Relaxed structures from a DFT study of interstitial P in B4C (Cm)

They can include metastable forms and reference structures, such as a clean host or a free molecule. Learned potentials proposed many of the starting structures, and made any amorphous part.

A periodic cell (B96C24P, charge +2, net moment 1 μB), relaxed in r2SCAN with forces of up to 0.26 eV/Å left:
121
Lattice="-4.8622 0 8.8409 -8.7521 -5.594 -0.0004 8.7521 -5.594 0.0004" pbc="T T T"
B 0.698 -9.792 0.448
B -3.525 -6.972 0.501
B 0.679 -6.994 0.49
B 5.266 -6.95 0.51
B -3.48 -4.273 0.508
B 5.228 -4.241 0.5
B 0.838 -4.137 0.488
B 0.857 -1.441 0.479
B -2.027 -9.302 1.308
B -2.029 -7.498 1.312
B -6.381 -6.538 1.327
B 2.326 -6.432 1.276
B -6.442 -4.793 1.295
B 2.356 -4.668 1.311
B -1.988 -3.708 1.339
B -1.989 -1.912 1.333
B -0.646 -10.326 1.411
B -4.951 -7.501 1.415
B -0.658 -6.46 1.433
B -0.593 -4.663 1.421
B 3.796 -3.709 1.413
B -0.586 -0.945 1.417
B 3.853 -7.477 1.466
B -4.837 -3.729 1.48
B 2.394 -8.589 1.593
B 0.875 -6.937 2.218
B -7.882 -4.267 2.216
B 0.916 -4.159 2.248
B 0.924 -1.452 2.243
B -3.437 -6.988 2.258
B -3.386 -4.244 2.3
B 5.316 -4.229 2.254
B -3.406 -1.386 2.292
B -2.524 -8.404 2.764
B -6.956 -5.647 2.774
B 1.797 -5.565 2.767
B -2.492 -2.808 2.789
B -4.346 -8.405 2.897
C 1.326 -8.396 2.891
B -8.759 -5.645 2.903
B -0.007 -5.564 2.907
B -4.245 -2.812 2.976
C -3.292 -5.62 3.09
C 5.453 -5.6 3.083
C 1.075 -2.804 3.063
B -0.111 -8.414 3.287
B -4.635 -5.646 3.575
B 4.111 -5.569 3.563
B -0.251 -2.818 3.582
C -1.429 -8.405 3.975
C -5.991 -5.603 4.035
C 2.759 -5.598 4.034
C -1.585 -2.81 4.087
C -5.083 -8.401 4.369
C -9.455 -5.619 4.38
B -2.42 -5.627 4.404
C -0.7 -5.593 4.386
B 6.326 -5.592 4.4
B -6.765 -2.807 4.378
C -5.036 -2.808 4.393
B 1.939 -2.807 4.382
B -1.511 -9.75 4.89
B -1.51 -7.065 4.893
B -5.95 -6.965 4.91
B 2.823 -6.952 4.905
B -5.925 -4.252 4.908
B -1.564 -4.176 4.934
B 2.806 -4.241 4.908
B -1.564 -1.446 4.931
B -4.435 -9.3 5.738
B -4.437 -7.505 5.734
B -8.812 -6.514 5.745
B -0.044 -6.502 5.742
B -8.797 -4.716 5.736
B -0.058 -4.706 5.749
B -4.42 -3.719 5.745
B -4.42 -1.898 5.737
B -2.992 -10.256 5.81
B -7.401 -7.494 5.807
B 1.368 -7.491 5.791
B -2.991 -6.55 5.817
B -3.002 -4.714 5.822
B -7.384 -3.717 5.795
B 1.352 -3.714 5.81
B -3.004 -0.902 5.824
B -5.895 -6.97 6.646
B 2.879 -6.979 6.646
B -5.873 -4.226 6.65
B 2.859 -4.233 6.645
B -1.479 -9.775 6.66
B -1.471 -7.055 6.666
B -1.496 -4.189 6.675
B -1.497 -1.432 6.673
B -5.051 -8.395 7.15
B -9.373 -5.607 7.185
B -0.623 -5.614 7.192
B -4.992 -2.802 7.171
B -6.823 -8.4 7.27
B -11.172 -5.585 7.276
B -2.428 -5.615 7.284
B -6.776 -2.806 7.273
C -1.309 -8.441 7.5
C -5.772 -5.594 7.471
C 2.981 -5.612 7.468
C -1.376 -2.811 7.496
B -7.113 -5.622 7.942
B 1.639 -5.591 7.942
B -2.722 -2.806 7.951
C -4.281 -8.406 8.488
C -8.436 -5.611 8.489
C 0.318 -5.607 8.493
C -4.061 -2.789 8.469
P -2.62 -8.181 8.572
C -7.529 -8.4 8.776
C -11.928 -5.588 8.756
B -4.928 -5.559 8.799
B 3.817 -5.642 8.797
C -3.195 -5.535 8.764
B -9.107 -2.821 8.768
C -7.468 -2.803 8.793
B -0.505 -2.81 8.812

A periodic cell (B252C63P, charge -3), relaxed in r2SCAN:
316
Lattice="1.4589 0 13.2618 -10.6971 -8.391 -4.4211 10.6971 -8.391 4.4211" pbc="T T T"
B -8.323 -9.293 -3.071
B -8.326 -7.491 -3.068
B -5.376 -9.769 -2.157
B -5.387 -7.018 -2.137
B -4.504 -11.194 -1.639
B -8.882 -8.396 -1.626
B -4.505 -5.596 -1.624
B -6.3 -11.187 -1.528
B -6.304 -5.595 -1.502
C -5.248 -8.401 -1.323
B -2.215 -11.178 -0.843
B -6.586 -8.387 -0.835
B -2.208 -5.597 -0.847
C -3.556 -11.192 -0.349
C -7.926 -8.379 -0.337
C -3.547 -5.593 -0.342
C -2.642 -13.99 -0.031
B -0.008 -11.192 0.016
B -4.369 -8.395 -0.006
C -2.641 -8.41 -0.031
C -2.644 -2.793 -0.031
B -0.003 -0.004 0.011
B 0.933 -7.047 0.443
B 0.864 -15.349 0.534
B -3.492 -12.553 0.514
B 0.864 -12.626 0.539
B -3.502 -9.831 0.52
B 0.862 -9.756 0.542
B -7.867 -9.744 0.521
B -7.869 -7.024 0.537
B -3.486 -6.963 0.52
B -3.505 -4.226 0.519
B 0.888 -4.168 0.502
B 0.869 -1.441 0.536
B -1.996 -14.89 1.341
B -1.99 -13.091 1.34
B -6.342 -10.261 1.33
B -1.992 -9.306 1.343
B -1.969 -7.518 1.328
B -0.515 -6.559 1.333
B 2.437 -6.5 1.276
B 2.408 -4.699 1.3
B -1.99 -3.7 1.348
B -1.995 -1.895 1.338
B -0.575 -15.881 1.44
B -0.574 -12.099 1.444
B 2.371 -12.086 1.357
B -0.577 -10.284 1.446
B 2.365 -10.281 1.36
B -4.934 -9.289 1.42
B -4.932 -7.486 1.425
B -6.35 -6.489 1.358
B -0.553 -4.719 1.409
B -0.572 -0.915 1.442
B 1.066 -7.093 2.158
B 0.993 -4.178 2.237
B 0.937 -15.366 2.283
B -3.423 -12.564 2.264
B 0.939 -12.608 2.287
B 5.313 -12.565 2.281
B -3.429 -9.811 2.27
B 5.321 -9.812 2.264
B -7.769 -9.739 2.278
B 0.919 -9.747 2.308
B -7.789 -7.002 2.285
B -3.415 -6.972 2.258
B 5.327 -6.968 2.261
B -3.444 -4.21 2.257
B 5.316 -4.223 2.265
B 0.942 -1.444 2.289
B 1.87 -5.62 2.725
B -2.559 -13.987 2.785
B 1.81 -11.183 2.799
B -2.529 -8.406 2.796
B 6.197 -8.39 2.781
B 0.101 -5.763 2.754
B -2.555 -2.774 2.783
B 0.014 -11.179 2.915
B -4.342 -8.383 2.897
B 4.399 -8.389 2.892
C -3.378 -5.592 3.002
C 1.076 -13.988 3.111
C -3.289 -11.196 3.088
C 5.444 -11.182 3.094
C -7.664 -8.372 3.107
C 1.025 -8.383 3.086
C 5.442 -5.596 3.094
C 1.057 -2.799 3.084
B -0.268 -13.984 3.579
B -4.618 -11.173 3.587
B 4.105 -11.189 3.583
B -9.013 -8.395 3.565
B 8.485 -8.401 3.578
B 4.101 -5.598 3.591
B -0.284 -7.929 3.725
B -0.246 -3.159 3.716
B -4.547 -5.553 3.824
C -1.61 -13.986 4.075
C -5.95 -11.173 4.097
C 2.768 -11.194 4.086
C -1.657 -8.459 4.115
C 7.143 -8.388 4.072
C -5.982 -5.579 4.134
C 2.761 -5.594 4.085
C -1.675 -2.734 4.09
C -0.424 -6.434 4.174
B 1.948 -13.985 4.433
C 3.681 -13.982 4.411
B -2.435 -11.205 4.426
C -0.702 -11.193 4.405
B 6.316 -11.181 4.414
B -6.807 -8.382 4.435
C -5.078 -8.385 4.407
B 1.924 -8.396 4.399
C 3.674 -8.393 4.386
B 6.322 -5.594 4.411
B 1.943 -2.791 4.411
C 3.687 -2.785 4.388
B -2.805 -5.531 4.488
P -0.379 -4.763 4.685
B -1.56 -12.631 4.946
B -1.575 -9.77 4.933
B 2.819 -9.825 4.94
B 7.191 -9.75 4.938
B -1.786 -7.032 4.856
B 2.818 -6.972 4.949
B 7.193 -7.03 4.938
B 2.822 -12.549 4.957
B -5.933 -9.819 4.955
B -5.954 -6.942 4.971
B 2.849 -4.211 4.958
B -2.002 -4.048 4.999
B -0.047 -15.877 5.765
B 4.338 -13.08 5.777
B -0.051 -12.095 5.769
B 5.748 -12.082 5.844
B -0.056 -10.294 5.763
B 5.746 -10.274 5.842
B -4.434 -9.301 5.782
B 4.331 -9.289 5.756
B -4.449 -7.517 5.794
B 4.332 -7.49 5.763
B 0.085 -6.512 5.801
B 5.752 -6.5 5.843
B 5.769 -4.678 5.838
B 4.377 -3.667 5.754
B -0.05 -0.897 5.763
B 1.382 -14.89 5.865
B 1.378 -13.078 5.865
B -3.009 -12.113 5.851
B -3.008 -10.299 5.86
B -7.385 -9.303 5.861
B 1.382 -9.316 5.854
B -7.388 -7.488 5.869
B 1.419 -7.532 5.915
B -3.081 -6.509 5.876
B -3.22 -4.692 5.916
B 1.401 -1.867 5.866
B 1.503 -3.641 5.986
B 0.346 -4.812 6.344
B -1.49 -12.618 6.694
B 2.901 -12.564 6.706
B -5.876 -9.818 6.703
B -1.491 -9.772 6.69
B 2.901 -9.815 6.694
B 7.256 -9.762 6.684
B -5.878 -6.973 6.714
B -1.486 -7.001 6.659
B 2.918 -6.953 6.703
B 7.261 -7.015 6.688
B -1.457 -4.164 6.702
B 3.019 -4.197 6.707
B 3.804 -13.978 7.238
B -0.618 -11.194 7.209
B -5.005 -8.4 7.23
B 3.784 -8.39 7.208
B 3.842 -2.762 7.204
B 1.986 -13.982 7.334
B -2.41 -11.195 7.321
B 6.334 -11.188 7.319
B -6.795 -8.397 7.338
B 1.998 -8.401 7.34
B 10.716 -8.407 7.33
B -2.499 -5.582 7.341
B 6.335 -5.591 7.311
B -0.766 -5.599 7.401
B 2.064 -2.749 7.36
C -1.349 -13.988 7.525
C -5.738 -11.199 7.516
C 3.015 -11.186 7.524
C -1.359 -8.397 7.513
C 7.391 -8.384 7.514
C -5.76 -5.592 7.541
C 2.917 -5.563 7.494
C -1.36 -2.77 7.523
B 1.379 -5.47 7.562
B 1.668 -11.178 7.984
B 6.054 -8.399 8
B -2.703 -8.346 7.962
C 0.333 -11.196 8.501
C -4.037 -8.386 8.505
C 4.718 -8.393 8.508
C 0.284 -5.647 8.596
B -0.483 -13.989 8.844
C 1.251 -13.984 8.824
B -4.861 -11.188 8.832
C -3.13 -11.191 8.81
C 5.592 -11.183 8.836
C -7.513 -8.391 8.826
B -0.495 -8.4 8.84
C 1.245 -8.396 8.824
B 8.256 -8.374 8.844
C 9.997 -8.387 8.819
C -3.168 -5.605 8.834
B 3.781 -5.592 8.813
C 5.586 -5.59 8.79
B -0.482 -2.796 8.837
C 1.27 -2.798 8.824
B 3.865 -11.181 8.857
B -4.889 -5.595 8.863
B 9.127 -9.804 9.341
B 4.74 -7.013 9.342
B 4.744 -4.169 9.344
B 0.393 -15.424 9.366
B -3.988 -12.626 9.354
B 0.381 -12.551 9.368
B 4.699 -12.62 9.402
B 0.378 -9.833 9.363
B -3.986 -9.749 9.357
B 4.746 -9.748 9.375
B -4.01 -7.032 9.38
B 0.383 -6.968 9.393
B 9.138 -6.949 9.364
B 0.381 -4.26 9.365
B -4.009 -4.163 9.378
B 0.392 -1.364 9.365
B 1.894 -14.884 10.194
B 1.88 -13.08 10.196
B -2.485 -12.095 10.18
B 6.173 -12.06 10.247
B -2.482 -10.296 10.178
B 6.245 -10.275 10.206
B 1.878 -9.293 10.183
B 1.883 -7.502 10.19
B -2.492 -6.501 10.194
B 6.257 -6.486 10.165
B -2.493 -4.697 10.19
B 6.259 -4.7 10.168
B 1.888 -3.696 10.184
B 1.891 -1.897 10.193
B -1.054 -14.9 10.272
B -1.062 -13.083 10.273
B 3.277 -12.072 10.296
B -5.433 -10.278 10.264
B 3.293 -10.264 10.284
B -1.063 -9.315 10.273
B 7.687 -9.286 10.279
B -1.067 -7.505 10.282
B 7.688 -7.468 10.271
B -5.449 -6.504 10.292
B 3.298 -6.505 10.261
B 3.303 -4.681 10.26
B -1.061 -3.701 10.268
B -1.054 -1.887 10.271
B 0.458 -15.411 11.117
B 0.447 -12.567 11.12
B 4.771 -12.59 11.15
B 0.45 -9.827 11.114
B 9.21 -9.803 11.106
B 4.808 -9.749 11.125
B 0.446 -6.991 11.123
B 4.829 -7.008 11.091
B 9.21 -6.963 11.112
B 0.453 -4.219 11.107
B 4.831 -4.172 11.092
B 0.456 -1.375 11.117
B 1.325 -13.986 11.638
B 1.323 -8.409 11.628
B 10.085 -8.386 11.628
B 5.703 -5.592 11.611
B 1.327 -2.797 11.632
B -0.466 -13.991 11.742
B 5.662 -11.166 11.664
B -0.469 -8.411 11.747
B 8.292 -8.387 11.739
B 3.916 -5.586 11.71
B -0.466 -2.796 11.743
B 3.877 -11.168 11.77
C 0.587 -11.198 11.949
C 4.975 -8.369 11.934
C 0.587 -5.599 11.924
B 3.6 -13.986 12.439
B 7.989 -11.243 12.393
B 3.627 -8.415 12.382
B 7.998 -5.591 12.396
B 3.615 -2.801 12.409
C 2.261 -13.986 12.935
C 6.65 -11.198 12.925
C 2.294 -8.431 12.89
C 11.042 -8.391 12.918
C 6.659 -5.594 12.902
C 2.279 -2.794 12.919
B 5.849 -8.393 13.249
C 7.578 -8.397 13.229
B 1.481 -5.608 13.221
C 3.222 -5.595 13.185
C 3.174 -11.186 13.257
B 6.712 -9.836 13.779
B 6.724 -6.958 13.77
B 8.221 -9.293 14.598
B 8.223 -7.494 14.598
B 5.249 -13.077 14.713
B 5.264 -9.299 14.684
B 5.292 -7.484 14.667
B 5.27 -3.704 14.678
C 11.286 -8.391 16.367

A periodic cell (B252C63P, charge -1), relaxed in r2SCAN with forces of up to 0.14 eV/Å left:
316
Lattice="1.4589 0 13.2618 -10.6971 -8.391 -4.4211 10.6971 -8.391 4.4211" pbc="T T T"
B -8.316 -9.298 -3.085
B -8.312 -7.499 -3.091
B -5.366 -7.022 -2.171
B -5.385 -9.761 -2.148
B -4.491 -5.6 -1.652
B -4.528 -11.181 -1.615
B -8.871 -8.396 -1.642
B -6.273 -5.598 -1.563
B -6.316 -11.179 -1.51
C -5.239 -8.384 -1.33
B -6.581 -8.404 -0.856
B -2.203 -5.598 -0.86
B -2.246 -11.181 -0.831
C -7.921 -8.405 -0.363
C -3.544 -5.596 -0.358
C -3.582 -11.19 -0.327
C -2.677 -13.988 -0.003
B -0.001 -11.177 0.001
B -4.367 -8.392 -0.011
C -2.637 -8.394 -0.029
B 0.009 -5.6 0.005
C -2.626 -2.802 -0.027
B -0.006 -0.028 0.008
B 0.871 -15.37 0.515
B 0.874 -12.621 0.507
B -3.524 -12.548 0.539
B -3.511 -9.829 0.528
B -7.89 -9.745 0.537
B 0.874 -9.742 0.518
B -7.831 -7.021 0.46
B -3.49 -6.956 0.511
B 0.88 -7.032 0.528
B -3.48 -4.234 0.511
B 0.88 -4.165 0.528
B 0.873 -1.454 0.527
B -2.003 -14.89 1.348
B -2.002 -13.083 1.346
B 2.387 -12.086 1.326
B 2.38 -10.283 1.331
B -1.996 -9.293 1.341
B -1.99 -7.493 1.341
B -6.328 -6.492 1.279
B 2.383 -4.698 1.349
B -1.983 -3.702 1.343
B -1.987 -1.901 1.342
B -0.574 -15.885 1.429
B -0.571 -12.093 1.423
B -6.391 -10.269 1.358
B -0.569 -10.274 1.432
B -4.953 -9.293 1.428
B -4.93 -7.48 1.409
B -0.565 -6.508 1.434
B 2.384 -6.498 1.35
B -0.564 -4.69 1.434
B -0.565 -0.921 1.442
B 0.947 -12.608 2.25
B -7.731 -7.015 2.187
B 0.946 -15.368 2.254
B -3.434 -12.562 2.283
B 5.338 -12.565 2.25
B -3.437 -9.81 2.272
B 0.947 -9.762 2.267
B 5.321 -9.818 2.275
B -7.844 -9.722 2.302
B -3.429 -6.968 2.264
B 0.948 -7.02 2.277
B 5.301 -6.974 2.288
B -3.423 -4.223 2.264
B 0.948 -4.175 2.276
B 5.296 -4.215 2.289
B 0.952 -1.429 2.275
B -2.549 -13.985 2.798
B 1.825 -11.182 2.768
B -2.56 -8.39 2.786
B 6.179 -8.396 2.804
B 1.821 -5.597 2.796
B -2.549 -2.801 2.786
B 0.029 -11.185 2.896
B -4.361 -8.384 2.893
B 4.387 -8.4 2.912
B 0.026 -5.598 2.902
C 1.084 -13.986 3.052
C -3.305 -11.185 3.101
C 5.479 -11.2 3.087
C 1.075 -8.394 3.102
C -7.779 -8.341 3.079
C -3.312 -5.595 3.093
C 5.435 -5.595 3.112
C 1.079 -2.801 3.102
B 4.132 -11.163 3.542
B -0.246 -13.99 3.57
B -4.65 -11.185 3.574
B -0.268 -8.393 3.58
B 8.461 -8.4 3.598
B -4.656 -5.597 3.576
B 4.095 -5.593 3.592
B -0.262 -2.796 3.581
B -9.131 -7.913 3.67
C 2.791 -11.151 4.027
C -1.585 -13.988 4.08
C -5.987 -11.19 4.078
C -1.611 -8.391 4.074
C 7.121 -8.386 4.095
C -6.002 -5.578 4.072
C 2.759 -5.595 4.092
C -1.604 -2.799 4.077
B 1.986 -13.974 4.343
C 3.731 -13.979 4.319
B -2.428 -11.189 4.417
C -0.696 -11.181 4.387
B 6.345 -11.188 4.408
B -6.867 -8.385 4.385
C -5.1 -8.386 4.379
B 1.943 -8.394 4.428
C 3.671 -8.394 4.404
B -2.433 -5.596 4.41
C -0.698 -5.598 4.389
B 6.297 -5.595 4.44
B 1.942 -2.796 4.431
C 3.668 -2.791 4.405
B 2.899 -12.537 4.834
B -1.54 -12.624 4.944
B -5.946 -9.819 4.924
B -1.56 -9.751 4.939
B 7.198 -9.75 4.946
B -5.969 -6.962 4.934
B -1.562 -7.032 4.937
B -1.552 -4.162 4.936
B 2.813 -9.83 4.951
B 2.813 -6.958 4.952
B 7.172 -7.032 4.962
B 2.814 -4.23 4.953
B 4.394 -13.074 5.672
B 1.448 -13.029 5.723
B -0.016 -12.069 5.743
B -4.431 -9.292 5.749
B -0.014 -15.881 5.772
B 1.432 -14.872 5.773
B 5.785 -12.097 5.822
B -3.002 -10.28 5.845
B -0.048 -10.276 5.758
B 5.754 -10.284 5.846
B -7.382 -9.33 5.844
B 4.313 -9.308 5.777
B -4.441 -7.489 5.751
B 4.319 -7.501 5.772
B -3.009 -6.503 5.841
B -0.051 -6.5 5.757
B -2.992 -4.686 5.841
B -0.046 -4.7 5.758
B 4.318 -3.684 5.773
B -0.039 -0.904 5.763
B -2.988 -12.101 5.851
B 1.372 -9.302 5.858
B -7.38 -7.547 5.901
B 1.371 -7.487 5.856
B 5.737 -6.505 5.873
B 5.737 -4.682 5.873
B 1.372 -3.705 5.858
B 1.369 -1.89 5.862
B 3.022 -12.504 6.55
B -1.458 -12.613 6.692
B -5.854 -9.826 6.68
B -1.487 -9.764 6.687
B 2.858 -9.846 6.724
B 7.272 -9.769 6.69
B -5.871 -6.978 6.69
B -1.49 -7.02 6.684
B 2.885 -6.975 6.7
B 7.263 -7.016 6.706
B -1.481 -4.179 6.684
B 2.886 -4.211 6.7
B 3.814 -13.959 7.125
B 2.08 -13.883 7.094
B -0.599 -11.17 7.213
B -4.982 -8.401 7.201
B 3.755 -8.405 7.213
B -0.61 -5.602 7.202
B 3.75 -2.779 7.215
B -2.402 -11.194 7.32
B 6.352 -11.192 7.309
B -6.769 -8.423 7.328
B 1.962 -8.405 7.33
B 10.729 -8.396 7.325
B -2.405 -5.598 7.309
B 6.346 -5.593 7.337
B 1.958 -2.787 7.333
C -1.338 -13.996 7.522
C -5.727 -11.192 7.516
C 2.948 -11.231 7.503
C -1.353 -8.388 7.515
C 7.406 -8.396 7.521
C -5.743 -5.585 7.513
C 3.026 -5.593 7.523
C -1.341 -2.814 7.511
B 1.585 -11.704 8.019
B -2.694 -8.402 7.985
B 6.06 -8.38 7.987
B 1.68 -5.598 7.989
B 1.302 -13.336 8.534
C 0.289 -11.103 8.529
C -4.033 -8.401 8.49
C 4.723 -8.379 8.492
C 0.34 -5.608 8.49
C 1.316 -14.914 8.686
B -0.426 -14.032 8.826
B -4.864 -11.191 8.841
C -3.131 -11.19 8.822
B 3.875 -11.169 8.798
C 5.628 -11.179 8.799
C -7.506 -8.412 8.811
B -0.491 -8.374 8.845
C 1.247 -8.386 8.819
B 8.279 -8.391 8.84
C 10.012 -8.395 8.818
B -4.855 -5.596 8.826
C -3.123 -5.599 8.797
B 3.895 -5.595 8.844
C 5.628 -5.592 8.823
C 1.246 -2.829 8.827
B -0.494 -2.85 8.852
B 0.388 -9.791 9.346
B 4.782 -9.738 9.345
B -3.981 -7.037 9.345
B -3.975 -4.159 9.347
B 0.092 -15.636 9.431
B -3.995 -12.624 9.375
B 4.788 -12.599 9.353
B 0.074 -12.427 9.359
B -3.99 -9.756 9.363
B 9.147 -9.828 9.362
B 0.391 -6.954 9.362
B 4.772 -7.027 9.367
B 9.163 -6.959 9.372
B 0.39 -4.263 9.368
B 4.766 -4.156 9.367
B 0.374 -1.449 9.359
B 1.852 -15.107 10.174
P 1.966 -12.998 10.208
B -2.515 -12.082 10.222
B 6.297 -12.075 10.175
B -2.485 -10.284 10.193
B 6.293 -10.273 10.17
B 1.896 -9.278 10.183
B 1.899 -7.484 10.185
B -5.424 -6.508 10.25
B -2.476 -6.5 10.169
B 6.285 -6.493 10.186
B -2.473 -4.71 10.169
B 6.282 -4.693 10.185
B 1.898 -3.721 10.19
B 1.891 -1.927 10.188
B -1.122 -14.913 10.319
B -1.133 -13.06 10.339
B 3.463 -11.955 10.345
B -5.439 -10.279 10.271
B 3.349 -10.218 10.267
B -1.057 -9.285 10.278
B 7.709 -9.296 10.266
B -1.053 -7.472 10.274
B 7.71 -7.482 10.273
B 3.329 -6.504 10.278
B 3.326 -4.693 10.28
B -1.053 -3.745 10.28
B -1.061 -1.935 10.289
B 4.891 -12.589 11.126
B 0.457 -9.8 11.107
B 9.219 -9.821 11.109
B 4.874 -9.733 11.108
B 0.462 -6.966 11.114
B 4.85 -7.009 11.116
B 9.233 -6.982 11.12
B 0.463 -4.247 11.118
B 4.845 -4.174 11.115
B 0.455 -1.417 11.117
B 0.393 -15.46 11.173
B 0.338 -12.543 11.198
B 5.757 -11.161 11.629
B 1.335 -8.385 11.629
B 5.728 -5.592 11.635
B 1.335 -2.825 11.634
B 1.236 -14.043 11.695
B -0.46 -8.386 11.742
B 8.297 -8.394 11.742
B 10.102 -8.426 11.653
B 3.927 -5.595 11.75
B -0.457 -2.826 11.748
B -0.543 -14.001 11.774
B 3.979 -11.129 11.775
C 4.98 -8.376 11.943
C 0.56 -11.155 11.972
C 0.604 -5.608 11.952
B 3.615 -14.018 12.425
B 8.024 -11.179 12.419
B 3.631 -8.377 12.411
B 8.021 -5.599 12.436
B 3.624 -2.803 12.406
C 2.265 -14 12.911
C 6.686 -11.177 12.924
C 2.291 -8.386 12.916
C 6.674 -5.594 12.932
C 2.288 -2.812 12.924
C 10.951 -8.551 12.979
C 3.202 -11.172 13.23
C 7.571 -8.393 13.245
C 3.2 -5.598 13.243
B 5.842 -8.387 13.267
B 6.715 -9.822 13.79
B 6.706 -6.955 13.797
B 8.221 -9.3 14.618
B 8.187 -7.495 14.636
B 5.276 -13.073 14.672
B 5.262 -9.303 14.692
B 5.258 -7.488 14.701
B 5.255 -3.704 14.698
C 11.26 -8.456 16.401
